Relaxed crystal structures

CaNiPb (Pnma), relaxed in r2SCAN:
{"group": "Pnma", "cell": {"a": 7.393, "b": 4.605, "c": 7.708}, "sites": [["Ca", "4c", 0.0164, 0.25, 0.1945], ["Pb", "4c", 0.1834, 0.25, 0.5863], ["Ni", "4c", 0.308, 0.25, 0.9119]]}

YNiTl (Pnma), relaxed in r2SCAN:
{"group": "Pnma", "cell": {"a": 6.973, "b": 4.44, "c": 7.964}, "sites": [["Y", "4c", 0.021, 0.25, 0.1886], ["Tl", "4c", 0.168, 0.25, 0.5711], ["Ni", "4c", 0.2601, 0.25, 0.895]]}

KNiSb (Pnma), relaxed in r2SCAN:
{"group": "Pnma", "cell": {"a": 6.266, "b": 4.321, "c": 12.529}, "sites": [["K", "4c", 0.1018, 0.25, 0.1389], ["Ni", "4c", 0.5739, 0.25, 0.0426], ["Sb", "4c", 0.3933, 0.25, 0.8682]]}

CaNiGe (Pnma), relaxed in r2SCAN:
{"group": "Pnma", "cell": {"a": 5.361, "b": 4.1, "c": 10.813}, "sites": [["Ca", "4c", 0.1214, 0.25, 0.1412], ["Ni", "4c", 0.6032, 0.25, 0.047], ["Ge", "4c", 0.3596, 0.25, 0.8633]]}

KNiSe (Pnma), relaxed in r2SCAN:
{"group": "Pnma", "cell": {"a": 6.184, "b": 4.048, "c": 11.8}, "sites": [["K", "4c", 0.1118, 0.25, 0.1499], ["Ni", "4c", 0.5835, 0.25, 0.0384], ["Se", "4c", 0.3418, 0.25, 0.8834]]}
